Relaxed structures: P4/mmm MnPt(101) on Pmc21 AlInN2(010) [wurtzite (10-10)]

2 cells of MnPt(101) on 3 of AlInN2(010), with [1-1-1] along [001]; the film is strained by +3.8% and −2.2% in the plane and −0.9% along its normal. The learned potential PET-MAD placed the film on the substrate, for up to three pairs of terminations. DFT then relaxed up to 6 Å on each side of the interface, with the rest of the substrate held and the rest of the film rigid, and the same atoms of each slab alone.

The interface (24 Al, 24 In, 24 Mn, 48 N and 24 Pt atoms), relaxed in r2SCAN+rVV10:
144
Lattice="0 5.3682 0 -9.8641 0 0 0 0 48" pbc="T T F"
N -6.577 3.134 6.886
N -3.288 3.134 6.886
N 0 3.134 6.886
In -6.578 5.17 7.044
In -3.29 5.17 7.044
In -0.002 5.17 7.044
Al -8.22 2.661 7.669
Al -4.932 2.661 7.669
Al -1.644 2.661 7.669
N -8.222 0.783 7.908
N -4.934 0.783 7.908
N -1.646 0.783 7.908
N -8.221 3.475 9.434
N -4.933 3.475 9.434
N -1.645 3.475 9.434
Al -8.22 5.346 9.649
Al -4.932 5.346 9.649
Al -1.644 5.346 9.649
N -6.577 0.509 10.464
N -3.289 0.509 10.464
N -0.001 0.509 10.464
In -6.577 2.694 10.528
In -3.289 2.694 10.528
In -0.001 2.694 10.528
N -6.576 3.183 12.639
N -3.288 3.183 12.639
N 0 3.183 12.639
In -6.576 5.364 12.559
In -3.288 5.364 12.559
In 0 5.364 12.559
Al -8.22 2.673 13.502
Al -4.932 2.673 13.502
Al -1.644 2.673 13.502
N -8.22 0.796 13.654
N -4.932 0.796 13.654
N -1.644 0.796 13.654
N -8.22 3.481 15.198
N -4.932 3.481 15.198
N -1.644 3.481 15.198
Al -8.22 5.357 15.351
Al -4.932 5.357 15.351
Al -1.644 5.357 15.351
N -6.576 0.499 16.214
N -3.288 0.499 16.214
N 0 0.499 16.214
In -6.576 2.68 16.294
In -3.288 2.68 16.294
In 0 2.68 16.294
In -6.576 5.364 18.321
In -3.288 5.364 18.321
In 0 5.364 18.321
N -6.576 3.183 18.401
N -3.288 3.183 18.401
N 0 3.183 18.401
Al -8.22 2.673 19.264
Al -4.932 2.673 19.264
Al -1.644 2.673 19.264
N -8.22 0.796 19.417
N -4.932 0.796 19.417
N -1.644 0.796 19.417
N -8.22 3.481 20.96
N -4.932 3.481 20.96
N -1.644 3.481 20.96
Al -8.22 5.357 21.113
Al -4.932 5.357 21.113
Al -1.644 5.357 21.113
N -6.576 0.499 21.976
N -3.288 0.499 21.976
N 0 0.499 21.976
In -6.576 2.68 22.056
In -3.288 2.68 22.056
In 0 2.68 22.056
In -3.263 0.011 24.096
In -0.008 0.008 24.104
N -6.578 3.185 24.147
N -3.272 3.2 24.141
In -6.573 5.363 24.081
N -0.001 3.191 24.154
Al -8.223 2.671 25.002
Al -4.919 2.679 24.978
Al -1.641 2.695 25.02
N -8.211 0.796 25.184
N -4.926 0.809 25.16
N -1.637 0.822 25.236
N -4.929 3.51 26.637
N -8.219 3.492 26.688
N -1.638 3.549 26.698
Al -4.926 0.004 26.864
Al -8.208 5.364 26.901
Al -1.641 0.055 26.984
In -6.551 2.658 27.734
N -6.554 0.429 27.754
N -9.807 0.564 27.775
N -3.335 0.596 27.785
In -0.003 2.741 27.797
In -3.301 2.821 27.799
Mn -3.83 0.733 29.743
Mn -6.537 5.331 29.695
Pt -9.17 1.073 30.009
Mn -1.629 2.297 30.24
Pt -4.041 3.555 30.242
Pt -6.568 2.556 30.316
Mn -8.93 3.765 30.26
Pt -1.554 4.888 30.255
Pt -5.09 5.207 32.231
Mn -7.543 1.153 32.28
Pt -2.603 1.138 32.35
Mn -5.019 2.469 32.395
Pt -0.095 2.499 32.392
Mn -2.571 3.831 32.399
Pt -7.514 3.895 32.449
Mn -0.083 5.208 32.366
Pt -5.994 1.293 34.568
Mn -1.061 1.286 34.584
Pt -3.505 2.616 34.596
Mn -8.431 2.65 34.595
Mn -5.95 3.989 34.576
Pt -1.039 3.975 34.589
Pt -8.454 5.347 34.607
Mn -3.542 5.307 34.556
Mn -6.913 0.077 36.805
Pt -1.981 0.077 36.805
Pt -9.379 1.419 36.805
Mn -4.447 1.419 36.805
Pt -6.913 2.761 36.805
Mn -1.981 2.761 36.805
Mn -9.379 4.103 36.805
Pt -4.447 4.103 36.805
Pt -5.372 0.244 39.02
Mn -0.44 0.244 39.02
Mn -7.838 1.586 39.02
Pt -2.906 1.586 39.02
Mn -5.372 2.928 39.02
Pt -0.44 2.928 39.02
Pt -7.838 4.27 39.02
Mn -2.906 4.27 39.02
Pt -8.762 0.411 41.234
Mn -3.83 0.411 41.234
Pt -6.296 1.753 41.234
Mn -1.364 1.753 41.234
Mn -8.762 3.095 41.234
Pt -3.83 3.095 41.234
Mn -6.296 4.437 41.234
Pt -1.364 4.437 41.234

The strained slab of P4/mmm MnPt(101) alone (24 Mn and 24 Pt atoms), relaxed in r2SCAN+rVV10:
48
Lattice="0 5.3682 0 -9.8641 0 0 0 0 25.6" pbc="T T F"
Mn -6.332 0.196 7.186
Mn -3.866 1.538 7.186
Mn -1.4 2.88 7.186
Mn -8.798 4.222 7.186
Pt -1.383 0.176 7.312
Pt -8.782 1.519 7.312
Pt -6.316 2.861 7.312
Pt -3.85 4.203 7.312
Mn -9.769 0.403 9.452
Pt -4.848 0.417 9.474
Mn -7.303 1.745 9.452
Pt -2.382 1.759 9.474
Pt -9.78 3.101 9.474
Mn -4.837 3.087 9.452
Pt -7.314 4.443 9.474
Mn -2.371 4.429 9.452
Pt -8.222 0.531 11.696
Mn -3.291 0.529 11.683
Pt -5.756 1.873 11.696
Mn -0.825 1.871 11.683
Mn -8.223 3.213 11.683
Pt -3.29 3.216 11.696
Mn -5.757 4.555 11.683
Pt -0.824 4.558 11.696
Mn -6.685 0.671 13.907
Pt -1.753 0.671 13.907
Pt -9.151 2.013 13.907
Mn -4.219 2.013 13.907
Pt -6.685 3.355 13.907
Mn -1.753 3.355 13.907
Mn -9.151 4.697 13.907
Pt -4.219 4.697 13.907
Pt -5.143 0.838 16.122
Mn -0.211 0.838 16.122
Mn -7.609 2.18 16.122
Pt -2.677 2.18 16.122
Mn -5.143 3.522 16.122
Pt -0.211 3.522 16.122
Pt -7.609 4.864 16.122
Mn -2.677 4.864 16.122
Pt -8.534 1.005 18.336
Mn -3.601 1.005 18.336
Pt -6.067 2.347 18.336
Mn -1.135 2.347 18.336
Mn -8.534 3.689 18.336
Pt -3.601 3.689 18.336
Mn -6.067 5.031 18.336
Pt -1.135 5.031 18.336
